Relaxed structures from a DFT study of these cases:
- the reaction O-H* + HfCl4 → O-HfCl3* + HCl on amorphous MoO3 with 4.1 OH per nm² (a model of molybdenum's native oxide)
- the reaction HfCl4 → HfCl3* + Cl* on amorphous MoO3 with 4.1 OH per nm² (a model of molybdenum's native oxide)
- HfCl4 adsorbed on amorphous MoO3 with 4.1 OH per nm² (a model of molybdenum's native oxide)

They can include metastable forms and reference structures, such as a clean host or a free molecule. Learned potentials proposed many of the starting structures, and made any amorphous part.

A slab (Cl4H6HfMo24O75), relaxed in r2SCAN+rVV10 with the first 43 atoms held:
110
Lattice="13 0 0 -6.5 11.2583 0 0 0 30" pbc="T T F"
O -2.15 4.494 6
O -0.95 9.185 7.228
O 8.567 1.091 7.396
Mo -2.117 4.834 7.626
O -1.539 6.527 7.747
O 6.435 5.624 7.984
O 9.152 5.327 8.115
O -0.499 4.086 8.322
O 10.257 3.019 8.43
O 5.812 8.746 8.506
O 2.169 2.164 8.592
O 3.189 4.625 8.637
Mo -1.074 8.255 8.609
O 0.763 7.199 8.722
Mo 8.962 1.84 8.828
O 2.924 8.847 8.979
O 7.749 3.328 9.081
Mo 7.602 5.463 9.164
O -2.623 8.65 9.317
O 4.824 2.537 9.488
Mo 2.947 3.269 9.6
O 0.022 9.267 9.84
O 9.829 0.616 9.915
O -0.38 1.605 9.936
O 7.693 7.056 9.885
Mo 1.635 8.255 9.87
Mo -0.29 3.282 9.985
O -5.095 9.765 10.029
O 7.378 1.193 10.089
Mo 6.277 8.704 10.109
O -2.503 11.09 10.23
Mo 6.331 2.698 10.397
O 1.331 3.843 10.587
O 6.424 4.612 10.554
O -1.199 6.78 10.633
O 5.244 7.024 10.683
O 5.21 9.742 10.908
Mo -3.538 9.984 10.949
O 9.081 5.018 10.977
O -1.529 3.874 11.064
O 2.178 7.141 11.236
O 3.85 4.557 11.278
O 2.118 9.838 11.312
O 3.009 2.065 11.488
Mo 9.003 0.253 11.612
O 9.113 2.46 11.707
Mo 4.931 5.749 11.877
O -2.684 8.602 11.958
O 5.968 2.442 12.054
Mo 9.687 4.054 12.277
Mo -1.49 7.236 12.262
O 7.18 8.239 12.28
O -4.087 10.919 12.341
O 10.309 0.201 12.638
O 0.194 7.617 12.784
O 7.531 0.533 12.857
O -2.163 5.768 12.954
O 0.855 2.188 13.095
O 6.149 5.102 13.058
O 3.957 6.673 13.072
Mo 2.762 1.697 13.172
Mo 1.978 6.884 13.19
O 1.604 5.287 13.539
O 4.555 0.726 13.628
O 11.118 3.039 13.632
O 8.641 4.351 13.638
O 3.398 3.061 13.913
Mo 6.283 1.19 14
Mo 7.137 8.315 14.019
Mo -0.524 2.14 14.296
O -1.756 8.236 14.372
O 11.988 0.518 14.549
O 6.568 2.873 14.641
O 2.128 7.811 14.628
O 5.636 9.068 14.575
O -4.508 9.213 14.622
O 7.28 6.661 14.732
O 2.037 0.782 14.903
Mo 6.743 4.785 14.915
H -2.325 10.918 14.937
H 2.723 9.21 14.962
O 3.217 10.076 15.123
O 6.578 0.256 15.356
O 5.266 5.033 15.632
Cl -0.308 5.75 15.695
H -2.418 6.182 15.817
O -2.548 10.527 15.811
O -0.156 2.758 15.928
H 10.058 3.742 15.987
Mo -2.291 8.541 15.984
Mo 4.755 10.189 16.086
O -3.101 6.769 16.219
O 7.858 4.71 16.35
Mo -4.523 10.963 16.365
O 6.751 10.515 16.496
O 10.367 4.086 16.834
O -0.937 8.519 16.953
O 10.844 0.41 17.053
O 4.644 8.909 17.141
O -3.866 9.173 17.201
Hf -0.576 4.091 17.44
O 2.218 0.746 17.645
H -4.427 8.487 17.629
H 11.227 0.974 17.785
Mo 8.945 5.341 17.851
O 8.206 6.828 18.248
Cl 1.468 4.641 18.418
Cl -1.886 5.787 18.925
Cl -1.009 2.277 19.002
O 8.419 4.282 19.031

A slab (Cl4H6HfMo24O75), relaxed in r2SCAN+rVV10 with the first 43 atoms held:
110
Lattice="13 0 0 -6.5 11.2583 0 0 0 30" pbc="T T F"
O -2.15 4.494 6
O -0.95 9.185 7.228
O 8.567 1.091 7.396
Mo -2.117 4.834 7.626
O -1.539 6.527 7.747
O 6.435 5.624 7.984
O 9.152 5.327 8.115
O -0.499 4.086 8.322
O 10.257 3.019 8.43
O 5.812 8.746 8.506
O 2.169 2.164 8.592
O 3.189 4.625 8.637
Mo -1.074 8.255 8.609
O 0.763 7.199 8.722
Mo 8.962 1.84 8.828
O 2.924 8.847 8.979
O 7.749 3.328 9.081
Mo 7.602 5.463 9.164
O -2.623 8.65 9.317
O 4.824 2.537 9.488
Mo 2.947 3.269 9.6
O 0.022 9.267 9.84
O 9.829 0.616 9.915
O -0.38 1.605 9.936
O 7.693 7.056 9.885
Mo 1.635 8.255 9.87
Mo -0.29 3.282 9.985
O -5.095 9.765 10.029
O 7.378 1.193 10.089
Mo 6.277 8.704 10.109
O -2.503 11.09 10.23
Mo 6.331 2.698 10.397
O 1.331 3.843 10.587
O 6.424 4.612 10.554
O -1.199 6.78 10.633
O 5.244 7.024 10.683
O 5.21 9.742 10.908
Mo -3.538 9.984 10.949
O 9.081 5.018 10.977
O -1.529 3.874 11.064
O 2.178 7.141 11.236
O 3.85 4.557 11.278
O 2.118 9.838 11.312
O 3.001 2.068 11.456
Mo 8.999 0.255 11.616
O 9.076 2.441 11.685
Mo 4.901 5.764 11.888
O -2.686 8.596 12
O 6.044 2.499 12.071
Mo 9.658 4.028 12.276
Mo -1.507 7.226 12.261
O 7.288 8.264 12.258
O -4.093 10.908 12.336
O 10.281 0.201 12.678
O 7.471 0.468 12.823
O 0.173 7.73 12.752
O -2.166 5.749 12.945
O 6.115 5.162 13.101
O 3.888 6.663 13.074
Mo 2.777 1.725 13.151
O 0.864 2.035 13.164
Mo 1.921 6.993 13.202
O 4.618 0.86 13.434
O 11.089 3.064 13.498
O 8.557 4.338 13.589
O 1.432 5.468 13.706
O 3.322 3.14 13.869
Mo 6.281 1.181 13.987
Mo 7.307 8.333 13.992
Mo -0.585 2.208 14.299
O -1.756 7.951 14.5
O 2.141 8.012 14.579
O -4.29 9.13 14.64
O 5.876 9.192 14.574
O 6.294 2.908 14.682
O 7.399 6.679 14.726
O 11.934 0.617 14.856
O 2.371 0.722 14.936
Mo 6.733 4.722 14.911
H 2.855 9.138 15.061
O 6.274 0.126 15.318
Cl 8.873 1.536 15.327
O 3.492 9.922 15.327
O -0.155 3.115 15.68
O 5.379 5.2 15.748
H 8.688 6.686 15.668
H -1.487 10.732 15.841
Mo -2.368 8.255 16.085
O -2.324 10.238 16.093
O 7.992 4.602 16.232
Mo 5.039 10.203 16.151
O -3.511 6.679 16.255
Mo -4.242 10.988 16.419
H -1.022 4.267 16.482
O -6.017 10.686 16.549
O -1.606 4.94 16.925
O -1.138 7.854 17.129
O 5.171 8.916 17.209
Mo 9.621 4.737 17.335
O -3.928 9.111 17.291
O 10.844 0.301 17.385
H -4.693 8.587 17.555
Cl 1.43 10.1 17.622
O 2.573 0.793 17.662
O 9.565 3.038 17.747
Hf 8.677 1.075 17.779
Cl 6.575 2.07 18.071
H 11.19 0.265 18.293
O 9.328 5.547 18.766
Cl 9.529 0.948 19.99

A slab (Cl4H6HfMo24O75), relaxed in r2SCAN+rVV10 with the first 43 atoms held:
110
Lattice="13 0 0 -6.5 11.2583 0 0 0 30" pbc="T T F"
O -2.15 4.494 6
O -0.95 9.185 7.228
O 8.567 1.091 7.396
Mo -2.117 4.834 7.626
O -1.539 6.527 7.747
O 6.435 5.624 7.984
O 9.152 5.327 8.115
O -0.499 4.086 8.322
O 10.257 3.019 8.43
O 5.812 8.746 8.506
O 2.169 2.164 8.592
O 3.189 4.625 8.637
Mo -1.074 8.255 8.609
O 0.763 7.199 8.722
Mo 8.962 1.84 8.828
O 2.924 8.847 8.979
O 7.749 3.328 9.081
Mo 7.602 5.463 9.164
O -2.623 8.65 9.317
O 4.824 2.537 9.488
Mo 2.947 3.269 9.6
O 0.022 9.267 9.84
O 9.829 0.616 9.915
O -0.38 1.605 9.936
O 7.693 7.056 9.885
Mo 1.635 8.255 9.87
Mo -0.29 3.282 9.985
O -5.095 9.765 10.029
O 7.378 1.193 10.089
Mo 6.277 8.704 10.109
O -2.503 11.09 10.23
Mo 6.331 2.698 10.397
O 1.331 3.843 10.587
O 6.424 4.612 10.554
O -1.199 6.78 10.633
O 5.244 7.024 10.683
O 5.21 9.742 10.908
Mo -3.538 9.984 10.949
O 9.081 5.018 10.977
O -1.529 3.874 11.064
O 2.178 7.141 11.236
O 3.85 4.557 11.278
O 2.118 9.838 11.312
O 3.019 2.055 11.482
Mo 9.031 0.25 11.621
O 9.066 2.452 11.716
Mo 4.912 5.757 11.882
O -2.715 8.591 11.97
O 5.976 2.438 12.057
Mo 9.655 4.043 12.296
Mo -1.495 7.247 12.251
O -4.098 10.902 12.348
O 7.101 8.236 12.351
O 10.33 0.196 12.663
O 0.189 7.723 12.742
O 7.541 0.501 12.851
O -2.16 5.793 12.96
O 6.109 5.086 13.092
O 3.932 6.673 13.074
Mo 2.762 1.683 13.166
O 0.9 2.136 13.169
Mo 1.963 7.056 13.217
O 11.127 3.149 13.446
O 4.59 0.653 13.571
O 8.586 4.39 13.629
O 1.5 5.565 13.84
O 3.446 3.021 13.915
Mo 6.278 1.133 13.98
Mo 7.091 8.343 14.083
Mo -0.534 2.395 14.332
O -1.722 8.128 14.375
O 2.208 8.175 14.492
O 6.527 2.834 14.65
O -4.4 9.005 14.683
O 5.738 9.305 14.657
O 7.123 6.679 14.82
O 2.237 0.693 14.942
O 11.988 0.832 14.947
Mo 6.651 4.703 14.917
H -2.207 10.615 14.921
H 2.886 9.493 15.032
O 6.581 0.209 15.344
O 3.374 10.325 15.307
H 8.64 6.598 15.487
O -0.057 3.388 15.629
O 5.195 4.949 15.673
O -2.435 10.249 15.799
O -3.459 6.598 15.893
Mo -2.497 8.229 15.902
O 10.152 3.115 16.092
O 7.827 4.636 16.332
Mo 4.905 10.451 16.278
Mo -4.334 10.959 16.433
O -6.087 10.657 16.621
H -0.895 4.503 16.788
H 10.706 1.436 17.032
O -1.317 7.752 17.042
Mo 9.57 4.321 17.155
O -3.843 9.116 17.246
O -1.552 4.986 17.339
O 4.84 9.126 17.283
O 10.921 0.562 17.413
O 2.554 0.744 17.672
Cl 1.27 6.24 17.88
H -4.208 8.653 18.013
O 9.18 3.42 18.5
Hf -0.86 6.422 18.831
Cl -3.479 6.361 18.881
Cl -0.837 8.439 20.01
Cl -0.702 4.846 20.526

A slab (Cl4H6HfMo24O75), relaxed in r2SCAN+rVV10 with the first 43 atoms held:
110
Lattice="13 0 0 -6.5 11.2583 0 0 0 30" pbc="T T F"
O -2.15 4.494 6
O -0.95 9.185 7.228
O 8.567 1.091 7.396
Mo -2.117 4.834 7.626
O -1.539 6.527 7.747
O 6.435 5.624 7.984
O 9.152 5.327 8.115
O -0.499 4.086 8.322
O 10.257 3.019 8.43
O 5.812 8.746 8.506
O 2.169 2.164 8.592
O 3.189 4.625 8.637
Mo -1.074 8.255 8.609
O 0.763 7.199 8.722
Mo 8.962 1.84 8.828
O 2.924 8.847 8.979
O 7.749 3.328 9.081
Mo 7.602 5.463 9.164
O -2.623 8.65 9.317
O 4.824 2.537 9.488
Mo 2.947 3.269 9.6
O 0.022 9.267 9.84
O 9.829 0.616 9.915
O -0.38 1.605 9.936
O 7.693 7.056 9.885
Mo 1.635 8.255 9.87
Mo -0.29 3.282 9.985
O -5.095 9.765 10.029
O 7.378 1.193 10.089
Mo 6.277 8.704 10.109
O -2.503 11.09 10.23
Mo 6.331 2.698 10.397
O 1.331 3.843 10.587
O 6.424 4.612 10.554
O -1.199 6.78 10.633
O 5.244 7.024 10.683
O 5.21 9.742 10.908
Mo -3.538 9.984 10.949
O 9.081 5.018 10.977
O -1.529 3.874 11.064
O 2.178 7.141 11.236
O 3.85 4.557 11.278
O 2.118 9.838 11.312
O 3.003 2.069 11.458
Mo 9 0.254 11.616
O 9.077 2.441 11.686
Mo 4.901 5.765 11.888
O -2.685 8.597 12
O 6.045 2.499 12.071
Mo 9.658 4.028 12.276
Mo -1.506 7.227 12.261
O 7.29 8.266 12.257
O -4.094 10.906 12.336
O 10.281 0.2 12.678
O 7.471 0.467 12.823
O 0.174 7.732 12.752
O -2.167 5.75 12.945
O 6.115 5.164 13.102
O 3.887 6.664 13.074
Mo 2.78 1.728 13.153
O 0.867 2.037 13.164
Mo 1.921 6.994 13.202
O 4.62 0.863 13.438
O 11.091 3.066 13.498
O 8.557 4.339 13.59
O 1.431 5.469 13.704
O 3.324 3.145 13.868
Mo 6.285 1.181 13.989
Mo 7.309 8.337 13.991
Mo -0.582 2.209 14.299
O -1.754 7.952 14.501
O 2.141 8.013 14.579
O -4.288 9.133 14.639
O 5.876 9.196 14.569
O 6.297 2.909 14.683
O 7.4 6.683 14.725
O 11.934 0.619 14.854
O 2.374 0.726 14.939
Mo 6.735 4.723 14.911
H 2.858 9.132 15.059
O 6.275 0.122 15.317
Cl 8.873 1.531 15.322
O 3.494 9.918 15.325
O -0.152 3.116 15.679
O 5.382 5.204 15.75
H 8.688 6.689 15.67
H -1.486 10.733 15.843
Mo -2.368 8.258 16.085
O -2.324 10.241 16.095
Mo 5.041 10.203 16.149
O 7.996 4.602 16.231
O -3.51 6.681 16.256
Mo -4.241 10.992 16.422
H -1.016 4.27 16.479
O -6.015 10.691 16.554
O -1.601 4.944 16.921
O -1.138 7.858 17.13
O 5.175 8.916 17.205
Mo 9.627 4.738 17.333
O -3.929 9.113 17.29
O 10.848 0.302 17.385
H -4.694 8.589 17.555
Cl 1.434 10.102 17.621
O 2.575 0.795 17.666
O 9.574 3.037 17.74
Hf 8.682 1.076 17.778
Cl 6.582 2.075 18.068
H 11.197 0.269 18.292
O 9.334 5.545 18.766
Cl 9.535 0.952 19.987

A slab (Cl4H6HfMo24O75), relaxed in r2SCAN+rVV10 with the first 43 atoms held:
110
Lattice="13 0 0 -6.5 11.2583 0 0 0 30" pbc="T T F"
O -2.15 4.494 6
O -0.95 9.185 7.228
O 8.567 1.091 7.396
Mo -2.117 4.834 7.626
O -1.539 6.527 7.747
O 6.435 5.624 7.984
O 9.152 5.327 8.115
O -0.499 4.086 8.322
O 10.257 3.019 8.43
O 5.812 8.746 8.506
O 2.169 2.164 8.592
O 3.189 4.625 8.637
Mo -1.074 8.255 8.609
O 0.763 7.199 8.722
Mo 8.962 1.84 8.828
O 2.924 8.847 8.979
O 7.749 3.328 9.081
Mo 7.602 5.463 9.164
O -2.623 8.65 9.317
O 4.824 2.537 9.488
Mo 2.947 3.269 9.6
O 0.022 9.267 9.84
O 9.829 0.616 9.915
O -0.38 1.605 9.936
O 7.693 7.056 9.885
Mo 1.635 8.255 9.87
Mo -0.29 3.282 9.985
O -5.095 9.765 10.029
O 7.378 1.193 10.089
Mo 6.277 8.704 10.109
O -2.503 11.09 10.23
Mo 6.331 2.698 10.397
O 1.331 3.843 10.587
O 6.424 4.612 10.554
O -1.199 6.78 10.633
O 5.244 7.024 10.683
O 5.21 9.742 10.908
Mo -3.538 9.984 10.949
O 9.081 5.018 10.977
O -1.529 3.874 11.064
O 2.178 7.141 11.236
O 3.85 4.557 11.278
O 2.118 9.838 11.312
O 3.047 2.051 11.446
Mo 9.031 0.249 11.625
O 9.088 2.447 11.703
Mo 4.907 5.761 11.895
O -2.729 8.574 11.968
O 5.972 2.443 12.055
Mo 9.682 4.04 12.272
Mo -1.512 7.23 12.258
O 7.058 8.318 12.423
O -4.077 10.898 12.351
O 10.318 0.185 12.686
O 7.543 0.516 12.84
O 0.15 7.768 12.751
O -2.115 5.729 12.931
O 0.858 2.026 13.004
Mo 2.772 1.696 13.129
O 6.092 5.088 13.107
O 3.919 6.692 13.072
Mo 1.977 7.195 13.205
O 11.118 3.073 13.489
O 4.571 0.744 13.606
O 8.625 4.396 13.611
O 3.32 3.1 13.869
Mo 6.3 1.181 13.985
O 1.519 5.809 14.041
Mo -0.501 2.258 14.237
Mo 7.039 8.385 14.162
O 2.269 8.496 14.278
O -1.909 7.985 14.424
O 6.608 2.854 14.621
O 7.104 6.695 14.821
O -4.522 9.14 14.787
O 5.646 9.266 14.803
O 12.009 0.714 14.933
O 2.167 0.754 14.891
Mo 6.771 4.764 14.922
H -2.232 10.719 14.871
H 2.913 9.616 15.026
O 6.594 0.236 15.336
O 0.097 3.256 15.475
O 3.366 10.368 15.538
H -0.765 4.747 15.841
O 5.371 4.888 15.811
O -2.437 10.375 15.765
O -1.524 5.347 16.016
Mo -2.412 8.373 16.028
O 8.062 4.634 16.212
O -3.528 6.822 16.444
Mo 4.949 10.548 16.371
Mo -4.324 11.065 16.414
O 10.265 2.924 16.489
H 8.541 6.982 16.687
O -6.064 10.692 16.687
Mo 9.941 4.599 16.763
Cl 2.94 6.964 16.987
O -1.059 8.167 16.971
H 10.726 1.606 17.111
O 11.031 0.686 17.428
O -3.751 9.331 17.369
O 4.879 9.225 17.49
O 2.561 0.924 17.589
H -4.453 8.856 17.849
Cl 7.004 7.3 18.224
O 9.979 4.79 18.423
Hf 4.59 7.345 18.579
Cl 4.641 5.211 19.503
Cl 3.833 8.595 20.36

A slab (H6Mo24O75), relaxed in r2SCAN+rVV10 with the first 43 atoms held:
105
Lattice="13 0 0 -6.5 11.2583 0 0 0 30" pbc="T T F"
O -2.15 4.494 6
O -0.95 9.185 7.228
O 8.567 1.091 7.396
Mo -2.117 4.834 7.626
O -1.539 6.527 7.747
O 6.435 5.624 7.984
O 9.152 5.327 8.115
O -0.499 4.086 8.322
O 10.257 3.019 8.43
O 5.812 8.746 8.506
O 2.169 2.164 8.592
O 3.189 4.625 8.637
Mo -1.074 8.255 8.609
O 0.763 7.199 8.722
Mo 8.962 1.84 8.828
O 2.924 8.847 8.979
O 7.749 3.328 9.081
Mo 7.602 5.463 9.164
O -2.623 8.65 9.317
O 4.824 2.537 9.488
Mo 2.947 3.269 9.6
O 0.022 9.267 9.84
O 9.829 0.616 9.915
O -0.38 1.605 9.936
O 7.693 7.056 9.885
Mo 1.635 8.255 9.87
Mo -0.29 3.282 9.985
O -5.095 9.765 10.029
O 7.378 1.193 10.089
Mo 6.277 8.704 10.109
O -2.503 11.09 10.23
Mo 6.331 2.698 10.397
O 1.331 3.843 10.587
O 6.424 4.612 10.554
O -1.199 6.78 10.633
O 5.244 7.024 10.683
O 5.21 9.742 10.908
Mo -3.538 9.984 10.949
O 9.081 5.018 10.977
O -1.529 3.874 11.064
O 2.178 7.141 11.236
O 3.85 4.557 11.278
O 2.118 9.838 11.312
O 3.019 2.054 11.429
Mo 9.026 0.251 11.623
O 9.079 2.443 11.699
Mo 4.906 5.763 11.887
O -2.707 8.589 11.989
O 5.999 2.463 12.061
Mo 9.672 4.036 12.277
Mo -1.512 7.227 12.261
O -4.107 10.902 12.332
O 7.139 8.26 12.357
O 10.323 0.19 12.667
O 0.158 7.743 12.769
O 7.544 0.505 12.88
O -2.141 5.733 12.925
O 0.832 2.016 13.021
Mo 2.735 1.702 13.115
O 6.121 5.124 13.1
O 3.91 6.665 13.072
Mo 1.938 7.057 13.213
O 4.576 0.785 13.453
O 11.089 3.09 13.508
O 8.603 4.379 13.613
O 1.468 5.563 13.824
Mo 6.239 1.164 13.947
O 3.299 3.099 13.857
Mo 7.127 8.365 14.093
Mo -0.536 2.25 14.251
O -1.863 7.909 14.478
O 2.202 8.157 14.499
O 6.53 2.835 14.622
O -4.435 9.129 14.722
O 5.732 9.262 14.669
O 7.2 6.697 14.849
O 2.265 0.723 14.871
O 11.965 0.712 14.914
Mo 6.734 4.73 14.903
H 2.906 9.428 15.107
O 6.388 0.2 15.344
O 3.375 10.248 15.44
O 0.067 3.207 15.522
O 5.319 4.948 15.748
H -1.508 10.729 15.787
H -0.813 4.613 15.918
H 8.523 6.788 15.927
O -2.361 10.254 15.949
O -1.56 5.235 16.086
Mo -2.425 8.266 16.07
O 7.992 4.576 16.215
Mo 4.955 10.409 16.322
O -3.611 6.743 16.392
Mo -4.278 11.016 16.383
O 10.17 2.851 16.559
O -6.023 10.71 16.6
Mo 9.877 4.526 16.804
O -1.141 7.962 17.082
H 10.71 1.388 17.167
O 5.021 9.063 17.31
O -3.888 9.197 17.331
O 11.001 0.487 17.479
O 2.621 0.851 17.579
H -4.645 8.687 17.643
O 9.891 4.75 18.464

A slab (H6Mo24O75), relaxed in r2SCAN+rVV10 with the first 43 atoms held:
105
Lattice="13 0 0 -6.5 11.2583 0 0 0 30" pbc="T T F"
O -2.151 4.494 6
O -0.95 9.185 7.229
O 8.567 1.091 7.396
Mo -2.117 4.834 7.626
O -1.539 6.527 7.747
O 6.435 5.624 7.984
O 9.152 5.327 8.115
O -0.499 4.087 8.322
O 10.257 3.019 8.43
O 5.813 8.746 8.506
O 2.169 2.164 8.592
O 3.189 4.625 8.637
Mo -1.074 8.255 8.609
O 0.763 7.199 8.722
Mo 8.963 1.84 8.828
O 2.924 8.847 8.979
O 7.749 3.328 9.081
Mo 7.602 5.463 9.164
O -2.623 8.65 9.317
O 4.824 2.537 9.488
Mo 2.947 3.269 9.6
O 0.022 9.267 9.84
O 9.829 0.616 9.915
O -0.38 1.605 9.937
O 7.693 7.056 9.885
Mo 1.635 8.255 9.87
Mo -0.291 3.282 9.985
O -5.095 9.765 10.029
O 7.378 1.193 10.089
Mo 6.277 8.704 10.109
O -2.503 11.09 10.23
Mo 6.331 2.698 10.397
O 1.331 3.843 10.587
O 6.424 4.612 10.554
O -1.199 6.78 10.633
O 5.244 7.024 10.683
O 5.21 9.742 10.908
Mo -3.538 9.984 10.949
O 9.081 5.018 10.977
O -1.529 3.874 11.064
O 2.178 7.141 11.236
O 3.85 4.557 11.278
O 2.118 9.838 11.312
O 3.04 2.05 11.443
Mo 9.021 0.252 11.62
O 9.072 2.451 11.705
Mo 4.909 5.761 11.885
O -2.712 8.591 11.976
O 5.97 2.444 12.055
Mo 9.672 4.039 12.28
Mo -1.508 7.235 12.258
O -4.089 10.902 12.346
O 7.113 8.263 12.359
O 10.32 0.201 12.663
O 7.531 0.507 12.843
O 0.16 7.738 12.773
O -2.138 5.75 12.935
O 0.855 2.054 13.009
Mo 2.751 1.695 13.126
O 6.123 5.123 13.099
O 3.916 6.667 13.073
Mo 1.947 7.055 13.214
O 11.1 3.103 13.498
O 4.565 0.716 13.595
O 8.613 4.397 13.619
O 1.478 5.561 13.826
O 3.346 3.079 13.87
Mo 6.28 1.161 13.98
Mo 7.061 8.375 14.094
Mo -0.518 2.273 14.241
O -1.89 8.008 14.441
O 2.198 8.159 14.499
O 6.563 2.85 14.622
O 5.658 9.275 14.646
O -4.509 9.134 14.745
O 11.968 0.74 14.905
O 2.154 0.756 14.881
Mo 6.729 4.738 14.906
O 7.145 6.714 14.855
H -2.252 10.71 14.913
H 2.843 9.492 15.056
O 6.575 0.23 15.341
O 3.306 10.327 15.356
O 0.061 3.243 15.514
O 5.31 4.926 15.751
O -2.471 10.367 15.803
H -0.827 4.683 15.871
H 8.497 6.856 15.926
O -1.572 5.305 16.037
Mo -2.47 8.357 16.026
O 7.995 4.627 16.22
Mo 4.866 10.438 16.285
O -3.627 6.826 16.373
Mo -4.384 11.063 16.404
O 10.179 2.917 16.57
O -6.112 10.678 16.62
Mo 9.88 4.593 16.789
H 10.668 1.433 17.145
O -1.189 8.088 17.05
O 4.858 9.083 17.261
O 10.921 0.516 17.443
O -3.831 9.316 17.364
O 2.468 0.917 17.598
H -4.504 8.814 17.835
O 9.91 4.847 18.445

A slab (H6Mo24O75), relaxed in r2SCAN+rVV10 with the first 43 atoms held:
105
Lattice="13 0 0 -6.5 11.2583 0 0 0 30" pbc="T T F"
O -2.15 4.494 6
O -0.95 9.185 7.228
O 8.567 1.091 7.396
Mo -2.117 4.834 7.626
O -1.539 6.527 7.747
O 6.435 5.624 7.984
O 9.152 5.327 8.115
O -0.499 4.086 8.322
O 10.257 3.019 8.43
O 5.812 8.746 8.506
O 2.169 2.164 8.592
O 3.189 4.625 8.637
Mo -1.074 8.255 8.609
O 0.763 7.199 8.722
Mo 8.962 1.84 8.828
O 2.924 8.847 8.979
O 7.749 3.328 9.081
Mo 7.602 5.463 9.164
O -2.623 8.65 9.317
O 4.824 2.537 9.488
Mo 2.947 3.269 9.6
O 0.022 9.267 9.84
O 9.829 0.616 9.915
O -0.38 1.605 9.936
O 7.693 7.056 9.885
Mo 1.635 8.255 9.87
Mo -0.29 3.282 9.985
O -5.095 9.765 10.029
O 7.378 1.193 10.089
Mo 6.277 8.704 10.109
O -2.503 11.09 10.23
Mo 6.331 2.698 10.397
O 1.331 3.843 10.587
O 6.424 4.612 10.554
O -1.199 6.78 10.633
O 5.244 7.024 10.683
O 5.21 9.742 10.908
Mo -3.538 9.984 10.949
O 9.081 5.018 10.977
O -1.529 3.874 11.064
O 2.178 7.141 11.236
O 3.85 4.557 11.278
O 2.118 9.838 11.312
O 3.034 2.049 11.444
Mo 9.022 0.252 11.619
O 9.064 2.452 11.713
Mo 4.91 5.759 11.885
O -2.711 8.593 11.975
O 5.97 2.441 12.054
Mo 9.664 4.042 12.285
Mo -1.507 7.235 12.257
O 7.121 8.261 12.401
O -4.092 10.895 12.351
O 10.324 0.203 12.659
O 7.53 0.497 12.841
O 0.164 7.735 12.769
O -2.143 5.756 12.935
O 0.849 2.056 13.008
Mo 2.743 1.693 13.126
O 6.114 5.103 13.097
O 3.919 6.667 13.073
Mo 1.948 7.054 13.214
O 11.1 3.127 13.491
O 4.561 0.714 13.575
O 8.607 4.407 13.624
O 1.48 5.561 13.829
O 3.341 3.074 13.874
Mo 6.275 1.146 13.975
Mo 7.027 8.367 14.133
Mo -0.527 2.287 14.236
O -1.87 8.006 14.43
O 2.198 8.161 14.496
O 6.571 2.831 14.619
O 5.625 9.287 14.633
H -2.279 10.691 14.842
O 2.145 0.755 14.886
O 11.932 0.758 14.882
Mo 6.697 4.719 14.912
O 7.039 6.711 14.877
O -4.538 9.096 14.858
H 2.823 9.514 15.036
O 6.557 0.208 15.333
O 3.276 10.357 15.328
O 0.055 3.242 15.519
O -2.494 10.351 15.734
O 5.27 4.866 15.751
H -0.823 4.692 15.886
O -1.567 5.316 16.045
Mo -2.51 8.352 15.992
H 8.429 6.878 16.082
O 7.96 4.628 16.224
O -3.628 6.78 16.314
Mo 4.827 10.47 16.278
Mo -4.417 11.013 16.378
O 10.153 2.923 16.485
O -6.164 10.71 16.582
Mo 9.865 4.596 16.753
H 10.621 1.463 17.105
O -1.262 8.131 17.074
O 4.8 9.115 17.252
O 10.872 0.553 17.429
O -3.89 9.267 17.367
O 2.488 0.793 17.624
H -3.566 9.383 18.267
O 9.895 4.797 18.416
